Relaxed crystal structures

CsBa2Au3 (Cmcm), relaxed in r2SCAN:
{"group": "Cmcm", "cell": {"a": 4.613, "b": 37.929, "c": 4.901}, "sites": [["Cs", "4c", 0, 0.7136, 0.25], ["Ba", "4c", 0, 0.0432, 0.25], ["Ba", "4c", 0, 0.3828, 0.25], ["Au", "4c", 0, 0.4743, 0.25], ["Au", "4c", 0, 0.1332, 0.25], ["Au", "4c", 0, 0.8213, 0.25]]}

CsSr2Au3 (Cmcm), relaxed in r2SCAN:
{"group": "Cmcm", "cell": {"a": 4.453, "b": 37.148, "c": 4.74}, "sites": [["Cs", "4c", 0, 0.7117, 0.25], ["Sr", "4c", 0, 0.0426, 0.25], ["Sr", "4c", 0, 0.3878, 0.25], ["Au", "4c", 0, 0.4767, 0.25], ["Au", "4c", 0, 0.1282, 0.25], ["Au", "4c", 0, 0.8274, 0.25]]}

CsBaPtAu (Pmmn), relaxed in r2SCAN:
{"group": "Pmmn", "origin": 2, "cell": {"a": 4.664, "b": 4.664, "c": 12.521}, "sites": [["Ba", "2a", 0.25, 0.25, 0.1003], ["Pt", "2a", 0.25, 0.25, 0.8463], ["Au", "2b", 0.25, 0.75, 0.7145], ["Cs", "2b", 0.25, 0.75, 0.3891]]}

CsBaAu3 (Cmcm), relaxed in r2SCAN:
{"group": "Cmcm", "cell": {"a": 4.349, "b": 30.247, "c": 4.921}, "sites": [["Cs", "4c", 0, 0.7946, 0.25], ["Ba", "4c", 0, 0.0687, 0.25], ["Au", "4c", 0, 0.48, 0.25], ["Au", "4c", 0, 0.3883, 0.25], ["Au", "4c", 0, 0.658, 0.25]]}

RbBaAu3 (Cmcm), relaxed in r2SCAN:
{"group": "Cmcm", "cell": {"a": 4.337, "b": 29.405, "c": 4.872}, "sites": [["Rb", "4c", 0, 0.7938, 0.25], ["Ba", "4c", 0, 0.0713, 0.25], ["Au", "4c", 0, 0.4784, 0.25], ["Au", "4c", 0, 0.3844, 0.25], ["Au", "4c", 0, 0.6639, 0.25]]}

CsBaPtAu2 (Cmcm), relaxed in r2SCAN:
{"group": "Cmcm", "cell": {"a": 4.542, "b": 29.241, "c": 4.77}, "sites": [["Cs", "4c", 0, 0.7952, 0.25], ["Ba", "4c", 0, 0.063, 0.25], ["Pt", "4c", 0, 0.4827, 0.25], ["Au", "4c", 0, 0.3914, 0.25], ["Au", "4c", 0, 0.6564, 0.25]]}

RbBaPtAu2 (Cmcm), relaxed in r2SCAN:
{"group": "Cmcm", "cell": {"a": 4.544, "b": 28.321, "c": 4.73}, "sites": [["Rb", "4c", 0, 0.7945, 0.25], ["Ba", "4c", 0, 0.0653, 0.25], ["Pt", "4c", 0, 0.4813, 0.25], ["Au", "4c", 0, 0.3874, 0.25], ["Au", "4c", 0, 0.6624, 0.25]]}

CsBaAu2Al (Cmcm), relaxed in r2SCAN:
{"group": "Cmcm", "cell": {"a": 4.572, "b": 36.073, "c": 4.775}, "sites": [["Cs", "4c", 0, 0.822, 0.25], ["Ba", "4c", 0, 0.0518, 0.25], ["Au", "4c", 0, 0.4755, 0.25], ["Al", "4c", 0, 0.4048, 0.25], ["Au", "4c", 0, 0.619, 0.25]]}

CsBa2Au5 (Cmcm), relaxed in r2SCAN:
{"group": "Cmcm", "cell": {"a": 4.261, "b": 46.873, "c": 4.893}, "sites": [["Cs", "4c", 0, 0.2216, 0.25], ["Ba", "4c", 0, 0.044, 0.25], ["Ba", "4c", 0, 0.8676, 0.25], ["Au", "4c", 0, 0.4855, 0.25], ["Au", "4c", 0, 0.426, 0.25], ["Au", "4c", 0, 0.6016, 0.25], ["Au", "4c", 0, 0.6607, 0.25], ["Au", "4c", 0, 0.3093, 0.25]]}

CsBaAu3 (Cmcm), relaxed in PBEsol:
{"group": "Cmcm", "cell": {"a": 4.283, "b": 29.669, "c": 4.865}, "sites": [["Cs", "4c", 0, 0.7942, 0.25], ["Ba", "4c", 0, 0.0689, 0.25], ["Au", "4c", 0, 0.4795, 0.25], ["Au", "4c", 0, 0.3871, 0.25], ["Au", "4c", 0, 0.6572, 0.25]]}

RbSrAu3 (Cmcm), relaxed in r2SCAN:
{"group": "Cmcm", "cell": {"a": 4.108, "b": 29.325, "c": 4.843}, "sites": [["Rb", "4c", 0, 0.7946, 0.25], ["Sr", "4c", 0, 0.0691, 0.25], ["Au", "4c", 0, 0.4801, 0.25], ["Au", "4c", 0, 0.3873, 0.25], ["Au", "4c", 0, 0.6594, 0.25]]}

CsBaAu3 (Pmma), relaxed in r2SCAN:
{"group": "Pmma", "cell": {"a": 4.923, "b": 4.385, "c": 30.061}, "sites": [["Ba", "2e", 0.25, 0, 0.0675], ["Ba", "2e", 0.25, 0, 0.7954], ["Cs", "2e", 0.25, 0, 0.3421], ["Cs", "2f", 0.25, 0.5, 0.5666], ["Au", "2e", 0.25, 0, 0.473], ["Au", "2f", 0.25, 0.5, 0.9782], ["Au", "2f", 0.25, 0.5, 0.8856], ["Au", "2f", 0.25, 0.5, 0.1561], ["Au", "2f", 0.25, 0.5, 0.2481], ["Au", "2f", 0.25, 0.5, 0.7072]]}

CsBaAu3 (Pmmn), relaxed in r2SCAN:
{"group": "Pmmn", "origin": 2, "cell": {"a": 5.22, "b": 5.638, "c": 10.337}, "sites": [["Ba", "2a", 0.25, 0.25, 0.0664], ["Cs", "2a", 0.25, 0.25, 0.4466], ["Au", "2b", 0.25, 0.75, 0.2203], ["Au", "4e", 0.25, 0.0023, 0.7764]]}
